Relaxed structures from a DFT study of N on O's site in amorphous In-Ga-Zn oxide (In:Ga:Zn = 2:2:1)

They can include metastable forms and reference structures, such as a clean host or a free molecule. Learned potentials proposed many of the starting structures, and made any amorphous part.

A periodic cell (Ga28In28NO97Zn14, charge -1), relaxed in HSE06:
168
Lattice="12.8194 0 0 0 12.8194 0 0 0 12.8194" pbc="T T T"
Zn 3.701 11.792 0.106
O 4.938 2.537 0.356
O 10.896 2.118 0.582
In 1.416 9.707 0.593
O 3.475 9.84 0.557
Ga 12.094 5.147 0.724
O 0.528 6.539 0.74
O 10.701 6.409 0.818
O 7.894 7.63 0.84
O 5.371 12.636 0.805
O 12.287 9.343 0.934
Zn 9.063 9.371 1.024
O 8.389 4.134 1.129
Ga 6.674 11.334 1.12
In 0.387 0.109 1.16
O 2.523 4.084 1.169
In 2.592 6.244 1.304
O 11.325 11.849 1.399
In 9.572 0.188 1.565
Ga 11.725 7.726 1.637
O 2.178 11.865 1.626
In 8.886 6.001 1.792
O 3.105 1.608 1.939
O 6.913 1.624 1.944
O 8.38 11.271 1.894
Ga 5.07 1.414 2.044
O 5.817 10.082 2.062
O 4.872 7.6 2.205
O 2.184 8.349 2.172
O 11.962 4.276 2.283
Zn 6.687 8.319 2.305
Ga 4.077 9.265 2.257
Ga 11.401 2.509 2.449
O 10.281 8.753 2.425
O 0.048 1.396 2.68
Ga 3.052 3.445 2.843
In 7.227 3.433 2.797
Zn 11.394 10.438 2.846
Ga 2.835 0.064 2.995
O 9.825 1.588 2.968
O 7.002 5.593 3.198
O 4.952 3.042 3.283
O 3.261 5.488 3.25
O 12.466 7.251 3.313
O 4.619 0.154 3.509
Zn 5.165 6.209 3.517
O 9.809 6.077 3.637
Ga 1.014 8.445 3.625
O 0.337 10.142 3.784
Zn 8.275 10.76 3.842
O 7.79 8.848 3.852
O 3.882 10.089 3.999
In 11.835 5.217 4.213
O 8.555 3.788 4.319
O 2.317 2.75 4.407
O 11.551 2.952 4.445
In 9.8 8.053 4.376
O 10.151 10.709 4.367
O 1.867 12.749 4.494
O 6.908 11.783 4.68
In 0.436 1.6 4.781
Ga 5.098 11.39 4.841
Ga 8.078 5.495 4.872
Ga 2.455 6.068 4.853
O 2.193 7.906 4.939
In 4.872 1.871 5.046
In 9.654 2.209 4.974
O 5.203 7.341 5.149
Ga 0.825 11.365 5.09
O 0.92 5.183 5.186
O 12.251 12.565 5.313
Ga 3.968 8.747 5.363
O 6.922 1.898 5.519
O 9.334 0.3 5.773
O 8.459 7.05 5.754
Ga 10.651 11.818 5.758
In 6.989 8.541 5.859
Ga 7.357 0.158 5.997
O 11.096 8.327 5.97
O 6.769 4.872 6.126
O 3.512 5.308 6.127
O 11.049 5.354 6.122
O 5.327 9.906 6.146
O 4.794 12.785 6.057
In 2.117 3.674 6.361
O 1.441 10.514 6.59
O 0.262 2.622 6.697
O 3.914 2.45 6.793
O 8.364 9.856 6.767
Zn 7.465 3.288 6.908
O 9.52 2.886 7.024
In 5.269 5.99 6.984
Zn 11.431 3.705 7.05
O 3.41 8.352 7.114
Ga 10.052 9.296 7.161
O 10.992 10.867 7.316
O 1.92 0.419 7.386
Ga 1.693 8.851 7.417
Ga 3.755 0.536 7.451
In 11.57 6.802 7.451
N 7.503 0.052 7.83
O 6.387 7.618 7.777
In 9.38 1.133 8.159
Ga 1.861 11.548 8.241
O 11.308 0.672 8.348
Zn 0.354 1.348 8.283
O 0.35 7.915 8.259
Zn 7.845 10.994 8.3
O 2.312 3.997 8.408
O 9.972 7.935 8.448
In 4.881 9.132 8.382
O 3.732 11.686 8.568
O 6.711 2.961 8.746
O 11.964 4.933 8.674
Zn 8.041 7.147 8.788
In 4.228 3.229 8.867
O 4.593 1.214 9.013
O 5.137 5.115 8.967
O 1.906 9.821 9.024
Ga 6.759 1.093 9.228
O 6.378 10.168 9.294
In 11.398 11.663 9.314
Ga 0.813 4.319 9.43
O 8.567 5.314 9.404
O 0.638 12.271 9.459
O 9.357 10.768 9.616
O 4.011 7.826 9.79
O 0.373 2.58 9.874
Ga 7.09 4.395 9.997
Ga 0.612 8.943 9.951
O 8.523 1.04 10.064
Ga 4.307 12.462 10.196
In 10.561 5.218 10.292
O 1.526 5.73 10.339
In 3.6 5.843 10.385
O 11.929 9.868 10.382
In 10.09 8.752 10.517
O 8.235 7.848 10.645
O 6.071 0.144 10.699
O 10.171 3.269 10.828
O 11.39 7.049 10.78
O 3.819 3.728 11.013
Ga 6.176 10.228 11.089
Zn 1.285 12.806 11.143
O 4.394 10.813 11.172
In 8.912 12.124 11.179
O 6.413 5.636 11.446
O 11.006 12.386 11.371
O 3.175 0.389 11.542
O 7.098 3.111 11.466
O 1.468 8.523 11.546
In 12.005 2.451 11.574
Zn 0.387 6.676 11.553
In 3.741 8.609 11.66
O 12.268 4.53 11.873
Ga 7.064 7.306 11.921
O 5.839 8.644 11.97
Zn 5.449 4.139 12.203
O 7.356 11.034 12.215
O 9.961 9.944 12.293
In 6.435 1.26 12.398
O 3.597 6.609 12.384
Ga 11.561 10.871 12.417
O 0.566 11.411 12.419
O 0.902 1.505 12.457
In 9.023 2.845 12.451
In 2.863 2.464 12.592
O 8.48 0.776 12.733
